Relaxed structures: P6/mmm NbB2(10-11) on R-3m GeSb2Te4(0001)

5 cells of NbB2(10-11) on 4 of GeSb2Te4(0001), with [4-51-3] along [1-210]; the film is strained by −0.2% and −4.7% in the plane and +1.3% along its normal. The learned potential PET-MAD placed the film on the substrate, for up to three pairs of terminations. DFT then relaxed up to 6 Å on each side of the interface, with the rest of the substrate held and the rest of the film rigid, and the same atoms of each slab alone.

The interface (60 B, 8 Ge, 30 Nb, 16 Sb and 32 Te atoms), relaxed in r2SCAN+rVV10:
146
Lattice="8.5197 0 0 -4.2598 7.3783 0 0 0 51.2" pbc="T T F"
Te 0.002 2.46 6.521
Te 4.262 2.46 6.521
Te -2.128 6.149 6.521
Te 2.132 6.149 6.521
Sb 2.136 1.232 8.22
Sb 6.395 1.232 8.22
Sb 0.006 4.921 8.22
Sb 4.265 4.921 8.22
Te 0.001 0.002 10.23
Te 4.261 0.002 10.23
Te -2.129 3.692 10.23
Te 2.131 3.692 10.23
Ge 0 2.459 11.887
Ge 4.26 2.459 11.887
Ge -2.13 6.149 11.887
Ge 2.13 6.149 11.887
Te 2.13 1.23 13.576
Te 6.39 1.23 13.576
Te 0 4.919 13.576
Te 4.26 4.919 13.576
Sb 0 0 15.584
Sb 4.26 0 15.584
Sb -2.13 3.689 15.584
Sb 2.13 3.689 15.584
Te 0 2.459 17.284
Te 4.26 2.459 17.284
Te -2.13 6.149 17.284
Te 2.13 6.149 17.284
Te 2.13 1.23 20.239
Te 6.39 1.23 20.239
Te 0 4.919 20.239
Te 4.26 4.919 20.239
Sb 0 0 21.939
Sb 4.26 0 21.939
Sb -2.13 3.689 21.939
Sb 2.13 3.689 21.939
Te 0 2.459 23.948
Te 4.26 2.459 23.948
Te -2.13 6.149 23.948
Te 2.13 6.149 23.948
Ge 2.13 1.23 25.637
Ge 6.39 1.23 25.637
Ge 0 4.919 25.637
Ge 4.26 4.919 25.637
Te 4.282 0.076 27.299
Te 2.089 3.631 27.284
Te -2.054 3.694 27.312
Te 4.265 7.288 27.377
Sb 0.051 2.549 29.211
Sb 4.264 2.321 29.272
Sb -2.182 6.156 29.31
Sb 2.147 6.112 29.406
Te 6.339 1.112 30.993
Te 2.252 1.262 31.002
Te 4.268 5.125 31.113
Te -0.091 4.696 31.396
B 0.392 5.729 33.528
B -0.492 1.25 33.553
B 5.468 2.727 33.562
B 2.905 4.186 33.554
B -2.202 7.133 33.567
Nb 5.855 0.438 33.881
Nb 3.258 1.879 33.903
Nb 0.723 3.365 33.913
Nb -1.825 4.835 33.914
Nb 4.151 6.292 33.887
B 1.072 1.016 34.019
B 7.048 2.503 34.033
B 1.947 5.46 34.044
B -0.619 6.943 34.028
B 4.481 3.955 34.056
B 4.195 0.516 35.586
B 1.638 1.989 35.596
B -0.918 3.465 35.594
B 5.045 4.941 35.594
B 2.493 6.419 35.584
Nb 0.292 5.564 35.944
Nb -0.56 1.124 35.953
Nb 5.398 2.603 35.952
Nb 2.843 4.082 35.961
Nb -2.267 7.03 35.965
B 5.758 0.272 36.299
B 3.202 1.746 36.301
B 0.646 3.224 36.303
B -1.909 4.698 36.3
B 4.055 6.176 36.297
B 6.319 1.242 37.703
B 3.763 2.717 37.706
B 1.207 4.199 37.703
B -1.346 5.673 37.702
B -3.906 7.146 37.707
Nb 4.112 0.375 38.082
Nb 1.555 1.847 38.08
Nb -1 3.326 38.08
Nb 4.962 4.801 38.078
Nb 2.41 6.278 38.083
B 7.87 0.98 38.433
B 5.314 2.455 38.433
B 2.758 3.931 38.433
B 0.202 5.407 38.433
B -2.353 6.882 38.433
B 2.469 0.479 39.842
B -0.087 1.955 39.842
B 5.877 3.431 39.842
B 3.321 4.906 39.842
B 0.765 6.382 39.842
Nb 6.219 1.073 40.191
Nb 3.663 2.549 40.191
Nb 1.107 4.024 40.191
Nb -1.448 5.5 40.191
Nb -4.004 6.976 40.191
B 4.013 0.201 40.549
B 1.457 1.677 40.549
B -1.099 3.153 40.549
B 4.865 4.628 40.549
B 2.309 6.104 40.549
B 4.571 1.169 41.953
B 2.015 2.644 41.953
B -0.54 4.12 41.953
B -3.096 5.596 41.953
B 2.867 7.071 41.953
Nb 2.362 0.293 42.299
Nb -0.194 1.769 42.299
Nb 5.77 3.244 42.299
Nb 3.214 4.72 42.299
Nb 0.658 6.196 42.299
B 6.133 0.923 42.653
B 3.577 2.398 42.653
B 1.021 3.874 42.653
B -1.534 5.349 42.653
B 4.429 6.825 42.653
B 0.712 0.387 44.277
Nb 4.471 0.993 44.312
B 6.676 1.862 44.277
Nb 1.915 2.469 44.312
B 4.12 3.338 44.277
Nb -0.641 3.944 44.312
B 1.564 4.813 44.277
Nb 5.323 5.42 44.312
B -0.992 6.289 44.277
Nb 2.767 6.896 44.312
B 2.307 0.195 44.722
B -0.249 1.671 44.722
B 5.714 3.146 44.722
B 3.159 4.622 44.722
B 0.603 6.098 44.722

The strained slab of P6/mmm NbB2(10-11) alone (60 B and 30 Nb atoms), relaxed in r2SCAN+rVV10:
90
Lattice="8.5197 0 0 -4.2598 7.3783 0 0 0 25.6" pbc="T T F"
B -0.547 1.165 7.19
B 5.417 2.641 7.19
B 2.861 4.116 7.19
B 0.305 5.592 7.19
B -2.251 7.068 7.19
Nb 5.797 0.348 7.609
B 1.042 0.966 7.56
Nb 3.241 1.824 7.609
B 7.006 2.442 7.559
Nb 0.685 3.3 7.609
B 4.45 3.918 7.56
Nb -1.871 4.775 7.609
B 1.894 5.393 7.56
Nb 4.093 6.251 7.609
B -0.662 6.869 7.559
B 4.156 0.456 9.275
B 1.6 1.932 9.275
B -0.956 3.407 9.275
B 5.008 4.883 9.275
B 2.452 6.359 9.275
Nb -0.596 1.079 9.61
Nb 5.367 2.555 9.61
Nb 2.812 4.031 9.61
Nb 0.256 5.506 9.61
Nb -2.3 6.982 9.61
B 5.725 0.223 9.965
B 3.169 1.699 9.965
B 0.613 3.175 9.965
B -1.943 4.65 9.965
B 4.021 6.126 9.965
B 6.29 1.202 11.365
B 3.734 2.677 11.365
B 1.178 4.153 11.365
B -1.378 5.629 11.365
B -3.934 7.104 11.365
Nb 4.083 0.331 11.742
Nb 1.527 1.806 11.742
Nb -1.029 3.282 11.742
Nb 4.935 4.758 11.742
Nb 2.379 6.233 11.742
B 7.842 0.939 12.096
B 5.287 2.415 12.096
B 2.731 3.89 12.096
B 0.175 5.366 12.096
B -2.381 6.842 12.096
B 2.442 0.439 13.504
B -0.114 1.915 13.504
B 5.849 3.39 13.504
B 3.294 4.866 13.504
B 0.738 6.342 13.504
Nb 6.192 1.033 13.853
Nb 3.636 2.508 13.853
Nb 1.08 3.984 13.853
Nb -1.476 5.46 13.853
Nb 4.488 6.935 13.853
B 3.985 0.161 14.211
B 1.429 1.637 14.211
B -1.127 3.112 14.211
B 4.837 4.588 14.211
B 2.281 6.064 14.211
B 4.544 1.128 15.615
B 1.988 2.604 15.615
B -0.568 4.08 15.615
B -3.124 5.555 15.615
B 2.84 7.031 15.615
Nb 2.335 0.253 15.961
Nb -0.221 1.728 15.961
Nb 5.742 3.204 15.961
Nb 3.187 4.679 15.961
Nb 0.631 6.155 15.961
B 6.106 0.882 16.315
B 3.55 2.358 16.315
B 0.994 3.833 16.315
B -1.562 5.309 16.315
B 4.402 6.785 16.315
B 0.685 0.346 17.939
B 6.648 1.822 17.939
B 4.093 3.297 17.939
B 1.537 4.773 17.939
B -1.019 6.249 17.939
Nb 4.443 0.953 17.975
Nb 1.887 2.428 17.975
Nb -0.669 3.904 17.975
Nb 5.295 5.38 17.975
Nb 2.739 6.855 17.975
B 2.279 0.155 18.384
B -0.277 1.63 18.384
B 5.687 3.106 18.384
B 3.131 4.582 18.384
B 0.575 6.057 18.384
